Relaxed structures from a DFT study of an uncharged 180° domain wall in an SnS-type monolayer of SnSe; at +2% strain along the armchair axis with the other axis held

They can include metastable forms, forms that only their symmetry keeps from distorting, and reference structures, such as a clean host or a free molecule. Many lattices were held, and may come from another functional.

A free-standing sheet (12 Se and 12 Sn atoms), relaxed in r2SCAN+rVV10:
24
Lattice="4.5709 0 0 0 25.0547 0 0 0 17" pbc="T T F"
Sn 2.759 2.098 7.098
Sn 2.935 6.264 7.071
Sn 2.759 10.429 7.098
Sn 2.227 14.626 7.098
Sn 2.051 18.791 7.071
Sn 2.227 22.956 7.098
Se 0.207 0 7.217
Se 0.207 12.527 7.217
Se 0.239 4.158 7.269
Se 0.239 8.37 7.269
Se 0.176 16.685 7.269
Se 0.176 20.897 7.269
Se 2.538 6.264 9.732
Se 2.448 18.791 9.732
Se 2.502 2.057 9.757
Se 2.502 10.47 9.757
Se 2.483 14.584 9.757
Se 2.483 22.998 9.757
Sn 0.207 0 9.877
Sn 0.613 4.178 9.928
Sn 0.613 8.349 9.928
Sn 0.207 12.527 9.877
Sn 4.373 16.705 9.928
Sn 4.373 20.877 9.928

A free-standing sheet (12 Se and 12 Sn atoms), relaxed in r2SCAN+rVV10:
24
Lattice="4.5709 0 0 0 25.0547 0 0 0 17" pbc="T T F"
Sn 2.702 2.088 7.045
Sn 2.702 6.264 7.045
Sn 2.702 10.439 7.045
Sn 2.702 14.615 7.045
Sn 2.702 18.791 7.045
Sn 2.702 22.967 7.045
Se 4.569 0 7.292
Se 4.569 4.176 7.292
Se 4.569 8.352 7.292
Se 4.569 12.527 7.292
Se 4.569 16.703 7.292
Se 4.569 20.879 7.292
Se 2.283 2.088 9.708
Se 2.283 6.264 9.708
Se 2.283 10.439 9.708
Se 2.283 14.615 9.708
Se 2.283 18.791 9.708
Se 2.283 22.967 9.708
Sn 0.417 0 9.955
Sn 0.417 4.176 9.955
Sn 0.417 8.352 9.955
Sn 0.417 12.527 9.955
Sn 0.417 16.703 9.955
Sn 0.417 20.879 9.955

A free-standing sheet (12 Se and 12 Sn atoms), relaxed in r2SCAN+rVV10:
24
Lattice="4.5709 0 0 0 25.0547 0 0 0 17" pbc="T T F"
Sn 2.658 2.099 7.11
Sn 2.928 6.269 7.068
Sn 2.837 10.436 7.087
Sn 2.327 14.626 7.11
Sn 2.057 18.796 7.068
Sn 2.149 22.963 7.087
Se 0.198 0.016 7.231
Se 0.217 12.543 7.231
Se 0.227 4.15 7.253
Se 0.248 8.364 7.273
Se 0.188 16.678 7.253
Se 0.167 20.891 7.273
Se 2.534 6.252 9.727
Se 2.512 10.465 9.747
Se 2.452 18.779 9.727
Se 2.473 22.992 9.747
Se 2.503 2.072 9.769
Se 2.483 14.6 9.769
Sn 0.551 4.179 9.913
Sn 0.643 8.347 9.932
Sn 0.373 12.516 9.89
Sn 4.435 16.706 9.913
Sn 4.343 20.874 9.932
Sn 0.042 25.044 9.89

A free-standing sheet (20 Se and 20 Sn atoms), relaxed in r2SCAN+rVV10:
40
Lattice="4.5709 0 0 0 41.7578 0 0 0 17" pbc="T T F"
Sn 2.767 2.102 7.087
Sn 2.962 6.273 7.061
Sn 2.979 10.439 7.061
Sn 2.962 14.606 7.061
Sn 2.767 18.777 7.087
Sn 2.219 22.981 7.087
Sn 2.024 27.152 7.061
Sn 2.007 31.318 7.061
Sn 2.024 35.485 7.061
Sn 2.219 39.656 7.087
Se 0.207 0 7.205
Se 0.207 20.879 7.205
Se 0.243 4.16 7.268
Se 0.276 8.353 7.3
Se 0.276 12.526 7.3
Se 0.243 16.719 7.268
Se 0.172 25.039 7.268
Se 0.139 29.232 7.3
Se 0.139 33.405 7.3
Se 0.172 37.598 7.268
Se 2.503 2.055 9.744
Se 2.551 6.255 9.722
Se 2.563 10.439 9.725
Se 2.551 14.624 9.722
Se 2.503 18.824 9.744
Se 2.483 22.934 9.744
Se 2.434 27.134 9.722
Se 2.423 31.318 9.725
Se 2.434 35.503 9.722
Se 2.483 39.703 9.744
Sn 0.207 0 9.865
Sn 0.625 4.178 9.927
Sn 0.625 16.701 9.927
Sn 0.207 20.879 9.865
Sn 4.361 25.057 9.927
Sn 4.361 37.579 9.927
Sn 0.693 8.352 9.963
Sn 0.693 12.527 9.963
Sn 4.293 29.231 9.963
Sn 4.293 33.406 9.963

A free-standing sheet (20 Se and 20 Sn atoms), relaxed in r2SCAN+rVV10:
40
Lattice="4.5709 0 0 0 41.7578 0 0 0 17" pbc="T T F"
Sn 2.702 2.088 7.045
Sn 2.702 6.264 7.045
Sn 2.702 10.439 7.045
Sn 2.702 14.615 7.045
Sn 2.702 18.791 7.045
Sn 2.702 22.967 7.045
Sn 2.702 27.143 7.045
Sn 2.702 31.318 7.045
Sn 2.702 35.494 7.045
Sn 2.702 39.67 7.045
Se 4.569 0 7.292
Se 4.569 4.176 7.292
Se 4.569 8.352 7.292
Se 4.569 12.527 7.292
Se 4.569 16.703 7.292
Se 4.569 20.879 7.292
Se 4.569 25.055 7.292
Se 4.569 29.23 7.292
Se 4.569 33.406 7.292
Se 4.569 37.582 7.292
Se 2.283 2.088 9.708
Se 2.283 6.264 9.708
Se 2.283 10.439 9.708
Se 2.283 14.615 9.708
Se 2.283 18.791 9.708
Se 2.283 22.967 9.708
Se 2.283 27.143 9.708
Se 2.283 31.318 9.708
Se 2.283 35.494 9.708
Se 2.283 39.67 9.708
Sn 0.417 0 9.955
Sn 0.417 4.176 9.955
Sn 0.417 8.352 9.955
Sn 0.417 12.527 9.955
Sn 0.417 16.703 9.955
Sn 0.417 20.879 9.955
Sn 0.417 25.055 9.955
Sn 0.417 29.23 9.955
Sn 0.417 33.406 9.955
Sn 0.417 37.582 9.955

A free-standing sheet (20 Se and 20 Sn atoms), relaxed in r2SCAN+rVV10:
40
Lattice="4.5709 0 0 0 41.7578 0 0 0 17" pbc="T T F"
Sn 2.98 10.442 7.047
Sn 2.005 31.321 7.047
Sn 2.662 2.099 7.109
Sn 2.947 6.272 7.057
Sn 2.973 14.612 7.056
Sn 2.848 18.784 7.086
Sn 2.324 22.978 7.109
Sn 2.039 27.151 7.057
Sn 2.013 35.491 7.056
Sn 2.138 39.663 7.086
Se 0.198 0.016 7.232
Se 0.217 20.895 7.232
Se 0.229 4.149 7.255
Se 0.274 8.351 7.282
Se 0.279 12.528 7.29
Se 0.256 16.716 7.284
Se 0.186 25.028 7.255
Se 0.14 29.23 7.282
Se 0.136 33.407 7.29
Se 0.159 37.594 7.284
Se 2.541 6.251 9.716
Se 2.564 10.438 9.71
Se 2.56 14.616 9.718
Se 2.515 18.817 9.745
Se 2.444 27.13 9.716
Se 2.422 31.317 9.71
Se 2.426 35.495 9.718
Se 2.471 39.696 9.745
Se 2.502 2.072 9.768
Se 2.483 22.951 9.768
Sn 0.562 4.183 9.914
Sn 0.687 8.355 9.944
Sn 0.661 16.695 9.943
Sn 0.377 20.868 9.891
Sn 4.423 25.062 9.914
Sn 4.298 29.234 9.944
Sn 4.325 37.573 9.943
Sn 0.038 41.747 9.891
Sn 0.695 12.524 9.953
Sn 4.291 33.403 9.953

A free-standing sheet (2 Se and 2 Sn atoms), relaxed in PBEsol:
4
Lattice="4.3211 0 0 0 4.2372 0 0 0 17" pbc="T T F"
Se 0.196 0 7.157
Sn 2.357 2.119 7.16
Sn 0.196 0 9.84
Se 2.357 2.119 9.843

A free-standing sheet (12 Se and 12 Sn atoms), relaxed in PBEsol:
24
Lattice="4.3211 0 0 0 25.4233 0 0 0 17" pbc="T T F"
Se 0.117 0 7.164
Sn 2.436 2.119 7.153
Se 0.117 4.237 7.164
Sn 2.436 6.356 7.153
Se 0.117 8.474 7.164
Sn 2.436 10.593 7.153
Se 0.117 12.712 7.164
Sn 2.436 14.83 7.153
Se 0.117 16.949 7.164
Sn 2.436 19.068 7.153
Se 0.117 21.186 7.164
Sn 2.436 23.305 7.153
Sn 0.275 0 9.847
Se 2.277 2.119 9.836
Sn 0.275 4.237 9.847
Se 2.277 6.356 9.836
Sn 0.275 8.474 9.847
Se 2.277 10.593 9.836
Sn 0.275 12.712 9.847
Se 2.277 14.83 9.836
Sn 0.275 16.949 9.847
Se 2.277 19.068 9.836
Sn 0.275 21.186 9.847
Se 2.277 23.305 9.836

A free-standing sheet (12 Se and 12 Sn atoms), relaxed in PBEsol:
24
Lattice="4.3211 0 0 0 25.4233 0 0 0 17" pbc="T T F"
Se 0.196 0 7.156
Sn 2.356 2.119 7.161
Se 0.195 4.237 7.157
Sn 2.356 6.356 7.161
Se 0.196 8.475 7.156
Sn 2.356 10.593 7.16
Se 0.196 12.712 7.156
Sn 2.357 14.83 7.161
Se 0.197 16.948 7.157
Sn 2.357 19.067 7.161
Se 0.196 21.186 7.156
Sn 2.357 23.305 7.16
Sn 0.197 0 9.839
Se 2.356 2.118 9.844
Sn 0.196 4.237 9.84
Se 2.357 6.356 9.844
Sn 0.196 8.475 9.839
Se 2.356 10.594 9.843
Sn 0.195 12.712 9.839
Se 2.357 14.83 9.844
Sn 0.196 16.949 9.84
Se 2.356 19.067 9.844
Sn 0.196 21.186 9.839
Se 2.357 23.305 9.843

A free-standing sheet (20 Se and 20 Sn atoms), relaxed in PBEsol:
40
Lattice="4.3211 0 0 0 42.3722 0 0 0 17" pbc="T T F"
Se 0.117 0 7.163
Sn 2.436 2.119 7.152
Se 0.117 4.237 7.163
Sn 2.436 6.356 7.152
Se 0.117 8.474 7.163
Sn 2.436 10.593 7.152
Se 0.117 12.712 7.163
Sn 2.436 14.83 7.152
Se 0.117 16.949 7.163
Sn 2.436 19.068 7.152
Se 0.117 21.186 7.163
Sn 2.436 23.305 7.152
Se 0.117 25.423 7.163
Sn 2.436 27.542 7.152
Se 0.117 29.661 7.163
Sn 2.436 31.779 7.152
Se 0.117 33.898 7.163
Sn 2.436 36.016 7.152
Se 0.117 38.135 7.163
Sn 2.436 40.254 7.152
Sn 0.275 0 9.848
Se 2.277 2.119 9.837
Sn 0.275 4.237 9.848
Se 2.277 6.356 9.837
Sn 0.275 8.474 9.848
Se 2.277 10.593 9.837
Sn 0.275 12.712 9.848
Se 2.277 14.83 9.837
Sn 0.275 16.949 9.848
Se 2.277 19.068 9.837
Sn 0.275 21.186 9.848
Se 2.277 23.305 9.837
Sn 0.275 25.423 9.848
Se 2.277 27.542 9.837
Sn 0.275 29.661 9.848
Se 2.277 31.779 9.837
Sn 0.275 33.898 9.848
Se 2.277 36.016 9.837
Sn 0.275 38.135 9.848
Se 2.277 40.254 9.837

A free-standing sheet (20 Se and 20 Sn atoms), relaxed in PBEsol:
40
Lattice="4.3211 0 0 0 42.3722 0 0 0 17" pbc="T T F"
Se 0.196 0 7.154
Sn 2.359 2.118 7.162
Se 0.198 4.237 7.154
Sn 2.359 6.356 7.161
Se 0.198 8.475 7.153
Sn 2.367 10.593 7.162
Se 0.198 12.712 7.154
Sn 2.362 14.83 7.163
Se 0.197 16.949 7.155
Sn 2.362 19.067 7.163
Se 0.197 21.186 7.154
Sn 2.355 23.304 7.162
Se 0.194 25.423 7.154
Sn 2.354 27.542 7.161
Se 0.194 29.661 7.153
Sn 2.346 31.779 7.162
Se 0.194 33.898 7.154
Sn 2.351 36.016 7.163
Se 0.195 38.135 7.155
Sn 2.351 40.253 7.163
Sn 0.194 0 9.838
Se 2.357 2.119 9.846
Sn 0.202 4.237 9.837
Se 2.358 6.356 9.845
Sn 0.202 8.474 9.837
Se 2.359 10.593 9.846
Sn 0.207 12.711 9.838
Se 2.358 14.83 9.847
Sn 0.199 16.949 9.839
Se 2.358 19.067 9.846
Sn 0.198 21.187 9.838
Se 2.356 23.305 9.846
Sn 0.19 25.424 9.837
Se 2.355 27.542 9.845
Sn 0.19 29.66 9.837
Se 2.355 31.779 9.846
Sn 0.186 33.898 9.838
Se 2.355 36.016 9.847
Sn 0.193 38.135 9.839
Se 2.355 40.254 9.846

A free-standing sheet (2 Se and 2 Sn atoms), relaxed in LDA:
4
Lattice="4.2813 0 0 0 4.1981 0 0 0 17" pbc="T T F"
Se 0.194 0 7.173
Sn 2.335 2.099 7.158
Sn 0.194 0 9.842
Se 2.335 2.099 9.827

A free-standing sheet (12 Se and 12 Sn atoms), relaxed in LDA:
24
Lattice="4.2813 0 0 0 25.1888 0 0 0 17" pbc="T T F"
Se 0.12 0 7.179
Sn 2.41 2.099 7.151
Se 0.12 4.198 7.179
Sn 2.41 6.297 7.151
Se 0.12 8.396 7.179
Sn 2.41 10.495 7.151
Se 0.12 12.594 7.179
Sn 2.41 14.693 7.151
Se 0.12 16.793 7.179
Sn 2.41 18.892 7.151
Se 0.12 20.991 7.179
Sn 2.41 23.09 7.151
Sn 0.269 0 9.849
Se 2.26 2.099 9.821
Sn 0.269 4.198 9.849
Se 2.26 6.297 9.821
Sn 0.269 8.396 9.849
Se 2.26 10.495 9.821
Sn 0.269 12.594 9.849
Se 2.26 14.693 9.821
Sn 0.269 16.793 9.849
Se 2.26 18.892 9.821
Sn 0.269 20.991 9.849
Se 2.26 23.09 9.821

A free-standing sheet (12 Se and 12 Sn atoms), relaxed in LDA:
24
Lattice="4.2813 0 0 0 25.1888 0 0 0 17" pbc="T T F"
Se 0.194 0 7.172
Sn 2.334 2.099 7.159
Se 0.194 4.198 7.172
Sn 2.335 6.297 7.159
Se 0.194 8.396 7.172
Sn 2.335 10.495 7.159
Se 0.194 12.595 7.172
Sn 2.336 14.693 7.159
Se 0.195 16.792 7.172
Sn 2.335 18.891 7.159
Se 0.194 20.991 7.172
Sn 2.335 23.09 7.159
Sn 0.195 0 9.841
Se 2.335 2.099 9.828
Sn 0.194 4.198 9.841
Se 2.335 6.297 9.828
Sn 0.194 8.396 9.841
Se 2.334 10.496 9.828
Sn 0.194 12.594 9.841
Se 2.335 14.693 9.828
Sn 0.194 16.792 9.841
Se 2.335 18.892 9.828
Sn 0.194 20.991 9.841
Se 2.335 23.09 9.828

A free-standing sheet (20 Se and 20 Sn atoms), relaxed in LDA:
40
Lattice="4.2813 0 0 0 41.9813 0 0 0 17" pbc="T T F"
Se 0.12 0 7.177
Sn 2.409 2.099 7.152
Se 0.12 4.198 7.177
Sn 2.409 6.297 7.152
Se 0.12 8.396 7.177
Sn 2.409 10.495 7.152
Se 0.12 12.594 7.177
Sn 2.409 14.693 7.152
Se 0.12 16.793 7.177
Sn 2.409 18.892 7.152
Se 0.12 20.991 7.177
Sn 2.409 23.09 7.152
Se 0.12 25.189 7.177
Sn 2.409 27.288 7.152
Se 0.12 29.387 7.177
Sn 2.409 31.486 7.152
Se 0.12 33.585 7.177
Sn 2.409 35.684 7.152
Se 0.12 37.783 7.177
Sn 2.409 39.882 7.152
Sn 0.269 0 9.848
Se 2.261 2.099 9.823
Sn 0.269 4.198 9.848
Se 2.261 6.297 9.823
Sn 0.269 8.396 9.848
Se 2.261 10.495 9.823
Sn 0.269 12.594 9.848
Se 2.261 14.693 9.823
Sn 0.269 16.793 9.848
Se 2.261 18.892 9.823
Sn 0.269 20.991 9.848
Se 2.261 23.09 9.823
Sn 0.269 25.189 9.848
Se 2.261 27.288 9.823
Sn 0.269 29.387 9.848
Se 2.261 31.486 9.823
Sn 0.269 33.585 9.848
Se 2.261 35.684 9.823
Sn 0.269 37.783 9.848
Se 2.261 39.882 9.823

A free-standing sheet (20 Se and 20 Sn atoms), relaxed in LDA:
40
Lattice="4.2813 0 0 0 41.9813 0 0 0 17" pbc="T T F"
Se 0.194 0 7.17
Sn 2.336 2.099 7.16
Se 0.195 4.198 7.169
Sn 2.334 6.297 7.159
Se 0.195 8.396 7.169
Sn 2.339 10.495 7.16
Se 0.195 12.595 7.17
Sn 2.335 14.694 7.161
Se 0.195 16.793 7.171
Sn 2.337 18.892 7.161
Se 0.195 20.99 7.17
Sn 2.334 23.089 7.16
Se 0.193 25.189 7.169
Sn 2.336 27.288 7.159
Se 0.193 29.387 7.169
Sn 2.331 31.486 7.16
Se 0.193 33.585 7.17
Sn 2.334 35.684 7.161
Se 0.194 37.783 7.171
Sn 2.333 39.882 7.161
Sn 0.193 0 9.84
Se 2.335 2.099 9.83
Sn 0.197 4.198 9.839
Se 2.335 6.297 9.829
Sn 0.195 8.396 9.839
Se 2.336 10.495 9.83
Sn 0.198 12.594 9.84
Se 2.336 14.693 9.831
Sn 0.193 16.793 9.841
Se 2.336 18.892 9.831
Sn 0.195 20.991 9.84
Se 2.335 23.09 9.83
Sn 0.192 25.189 9.839
Se 2.334 27.288 9.829
Sn 0.194 29.387 9.839
Se 2.334 31.486 9.83
Sn 0.19 33.585 9.84
Se 2.334 35.684 9.831
Sn 0.195 37.783 9.841
Se 2.334 39.882 9.831
